Relaxed structures: ScMo2Al4

Films of ScMo2Al4 with (101) faces were cut to different thicknesses. Each has the bulk's composition, and bare surfaces. Indices refer to the conventional cell of the ordered crystal (I4/mmm). The in-plane lattice was held at the bulk's, and all atoms relaxed.

The (101) surface of ScMo2Al4 (I4/mmm), 4.1 Å film, relaxed in r2SCAN:
7
Lattice="5.3686 0.0011 0 -1.3057 5.2074 0 0 0 15.4904" pbc="T T F"
Al 0.158 1.572 6.487
Al 2.576 4.672 6.487
Mo -0.131 4.291 6.782
Sc 2.755 2.039 7.745
Mo -1.033 4.995 8.709
Al -0.016 2.506 9.003
Al 1.629 4.614 9.003

The (101) surface of ScMo2Al4 (I4/mmm), 4.1 Å film, relaxed in PBEsol:
7
Lattice="5.3461 0.0001 0 -1.3012 5.1853 0 0 0 15.4904" pbc="T T F"
Al 0.168 1.571 6.484
Al 2.562 4.64 6.484
Mo -0.129 4.271 6.787
Sc 2.743 2.03 7.745
Mo -1.031 4.975 8.703
Al -0.027 2.49 9.006
Al 1.624 4.606 9.006

The (101) surface of ScMo2Al4 (I4/mmm), 8.2 Å film, relaxed in r2SCAN:
14
Lattice="5.3686 0.0011 0 -1.3057 5.2074 0 0 0 19.6053" pbc="T T F"
Al 0.165 1.578 6.461
Al 2.572 4.664 6.461
Mo -0.068 4.242 6.769
Sc 2.725 2.063 7.728
Mo -1.209 5.132 8.723
Al -0.157 2.65 8.986
Al 1.454 4.716 8.986
Al 1.444 1.401 10.619
Al 3.055 3.467 10.619
Mo 4.107 0.985 10.882
Sc 0.173 4.054 11.877
Mo 2.965 1.876 12.836
Al 0.325 1.453 13.144
Al 2.733 4.539 13.144

The (101) surface of ScMo2Al4 (I4/mmm), 8.2 Å film, relaxed in PBEsol:
14
Lattice="5.3461 0.0001 0 -1.3012 5.1853 0 0 0 19.6053" pbc="T T F"
Al 0.152 1.59 6.466
Al 2.54 4.651 6.466
Mo -0.087 4.238 6.802
Sc 2.698 2.066 7.737
Mo -1.21 5.114 8.733
Al -0.166 2.639 8.987
Al 1.444 4.704 8.987
Al 1.44 1.386 10.618
Al 3.051 3.451 10.618
Mo 4.095 0.976 10.872
Sc 0.187 4.025 11.868
Mo 2.971 1.853 12.803
Al 0.344 1.44 13.139
Al 2.732 4.501 13.139

The (101) surface of ScMo2Al4 (I4/mmm), 12.3 Å film, relaxed in r2SCAN:
21
Lattice="5.3686 0.0011 0 -1.3057 5.2074 0 0 0 23.7202" pbc="T T F"
Al 0.176 1.567 6.442
Al 2.586 4.656 6.442
Mo -0.074 4.247 6.74
Sc 2.728 2.061 7.707
Mo -1.215 5.137 8.725
Al -0.154 2.651 8.957
Al 1.454 4.713 8.957
Al 1.441 1.413 10.588
Al 3.043 3.466 10.588
Mo 4.123 0.973 10.862
Sc 0.142 4.078 11.86
Mo 2.836 1.976 12.859
Al 0.149 1.535 13.132
Al 2.61 4.69 13.132
Al 1.744 0.297 14.764
Al 4.199 3.444 14.764
Mo 1.5 3.019 14.995
Sc 4.231 0.888 16.013
Mo 0.359 3.909 16.98
Al 1.414 1.382 17.279
Al 3.067 3.5 17.279

The (101) surface of ScMo2Al4 (I4/mmm), 12.3 Å film, relaxed in PBEsol:
21
Lattice="5.3461 0.0001 0 -1.3012 5.1853 0 0 0 23.7202" pbc="T T F"
Al 0.181 1.57 6.452
Al 2.566 4.628 6.452
Mo -0.083 4.235 6.771
Sc 2.716 2.052 7.718
Mo -1.214 5.117 8.739
Al -0.162 2.637 8.964
Al 1.447 4.701 8.964
Al 1.434 1.4 10.597
Al 3.036 3.454 10.597
Mo 4.105 0.968 10.866
Sc 0.141 4.06 11.86
Mo 2.824 1.967 12.854
Al 0.149 1.535 13.124
Al 2.592 4.667 13.124
Al 1.745 0.298 14.756
Al 4.181 3.42 14.756
Mo 1.496 3.004 14.982
Sc 4.213 0.884 16.002
Mo 0.365 3.885 16.949
Al 1.402 1.366 17.268
Al 3.061 3.493 17.268

The (101) surface of ScMo2Al4 (I4/mmm), 16.5 Å film, relaxed in r2SCAN:
28
Lattice="5.3686 0.0011 0 -1.3057 5.2074 0 0 0 27.835" pbc="T T F"
Al 0.177 1.568 6.434
Al 2.585 4.655 6.434
Mo -0.077 4.249 6.728
Sc 2.726 2.062 7.708
Mo -1.223 5.142 8.72
Al -0.157 2.656 8.95
Al 1.448 4.714 8.95
Al 1.434 1.418 10.584
Al 3.037 3.472 10.584
Mo 4.116 0.978 10.84
Sc 0.133 4.085 11.851
Mo 2.827 1.983 12.871
Al 0.141 1.536 13.109
Al 2.608 4.698 13.109
Al 1.738 0.29 14.726
Al 4.205 3.452 14.726
Mo 1.518 3.005 14.964
Sc 4.213 0.903 15.984
Mo 0.23 4.009 16.995
Al 1.309 1.516 17.251
Al 2.911 3.57 17.251
Al 2.898 0.273 18.885
Al 4.503 2.331 18.885
Mo -1.106 5.052 19.115
Sc 1.62 2.926 20.127
Mo 4.423 0.739 21.107
Al 1.761 0.333 21.401
Al 4.168 3.419 21.401

The (101) surface of ScMo2Al4 (I4/mmm), 16.5 Å film, relaxed in PBEsol:
28
Lattice="5.3461 0.0001 0 -1.3012 5.1853 0 0 0 27.835" pbc="T T F"
Al 0.184 1.57 6.452
Al 2.567 4.625 6.452
Mo -0.085 4.237 6.766
Sc 2.716 2.052 7.729
Mo -1.22 5.122 8.741
Al -0.165 2.642 8.966
Al 1.442 4.702 8.966
Al 1.428 1.404 10.602
Al 3.03 3.459 10.602
Mo 4.099 0.973 10.851
Sc 0.132 4.067 11.858
Mo 2.816 1.974 12.873
Al 0.141 1.538 13.108
Al 2.588 4.674 13.108
Al 1.739 0.291 14.727
Al 4.185 3.428 14.727
Mo 1.511 2.992 14.962
Sc 4.195 0.898 15.978
Mo 0.228 3.993 16.984
Al 1.296 1.507 17.234
Al 2.899 3.561 17.234
Al 2.884 0.264 18.869
Al 4.491 2.324 18.869
Mo -1.101 5.029 19.094
Sc 1.611 2.914 20.106
Mo 4.412 0.729 21.069
Al 1.76 0.341 21.383
Al 4.143 3.396 21.383
